Relaxed structures from a DFT study of one HF molecule on free-standing pristine monolayer 1H-MoS2

They can include metastable forms, forms that only their symmetry keeps from distorting, and reference structures, such as a clean host or a free molecule. Many lattices were held, and may come from another functional. Learned potentials proposed many of the starting structures, and made any amorphous part.

A sheet (1 F, 1 H, 27 Mo and 54 S atoms), relaxed in r2SCAN+rVV10:
83
Lattice="14.2902 8.2505 0 -14.2902 8.2505 0 0 0 17" pbc="T T F"
S -3.176 3.661 5.488
S 0 3.66 5.488
S 3.176 3.661 5.488
S -7.939 6.412 5.486
S -4.763 6.411 5.487
S -1.587 6.41 5.487
S 1.588 6.41 5.488
S 4.763 6.411 5.488
S 7.938 6.412 5.487
S -12.702 9.162 5.487
S -9.527 9.163 5.487
S -6.351 9.162 5.487
S -3.175 9.16 5.487
S 0 9.161 5.487
S 3.175 9.161 5.488
S 6.35 9.162 5.487
S 9.526 9.162 5.488
S 12.702 9.162 5.487
S -7.938 11.912 5.487
S -4.763 11.912 5.487
S -1.588 11.909 5.487
S 1.588 11.91 5.486
S 4.763 11.911 5.487
S 7.938 11.912 5.486
S -3.177 14.663 5.487
S -0.001 14.663 5.492
S 3.177 14.662 5.485
Mo 0 1.826 7.047
Mo -4.764 4.578 7.046
Mo -1.588 4.577 7.047
Mo 1.588 4.577 7.048
Mo 4.764 4.578 7.047
Mo -12.696 7.331 7.046
Mo -9.526 7.328 7.046
Mo -6.351 7.328 7.046
Mo -3.175 7.327 7.046
Mo 0 7.327 7.047
Mo 3.175 7.327 7.047
Mo 6.351 7.328 7.047
Mo 9.526 7.328 7.047
Mo 12.696 7.332 7.048
Mo -11.114 10.079 7.047
Mo -7.939 10.079 7.046
Mo -4.763 10.078 7.046
Mo -1.588 10.077 7.047
Mo 1.587 10.078 7.047
Mo 4.763 10.078 7.047
Mo 7.938 10.079 7.047
Mo 11.114 10.079 7.047
Mo -6.351 12.829 7.046
Mo -3.175 12.828 7.046
Mo 0.001 12.822 7.046
Mo 3.175 12.829 7.046
Mo 6.35 12.829 7.046
S -3.177 3.662 8.607
S 0 3.66 8.607
S 3.177 3.661 8.607
S -7.939 6.412 8.605
S -4.764 6.411 8.605
S -1.588 6.411 8.607
S 1.588 6.411 8.607
S 4.763 6.411 8.606
S 7.938 6.411 8.606
S -12.701 9.162 8.607
S -9.526 9.162 8.606
S -6.351 9.161 8.605
S -3.176 9.16 8.606
S 0 9.16 8.607
S 3.175 9.161 8.606
S 6.35 9.162 8.606
S 9.525 9.163 8.607
S 12.701 9.164 8.607
S -7.938 11.911 8.606
S -4.763 11.911 8.605
S -1.588 11.909 8.607
S 1.589 11.91 8.607
S 4.762 11.912 8.606
S 7.937 11.912 8.606
S -3.179 14.662 8.607
S 0 14.663 8.594
S 3.179 14.662 8.607
H 0.62 14.406 10.723
F 1.084 14.209 11.515
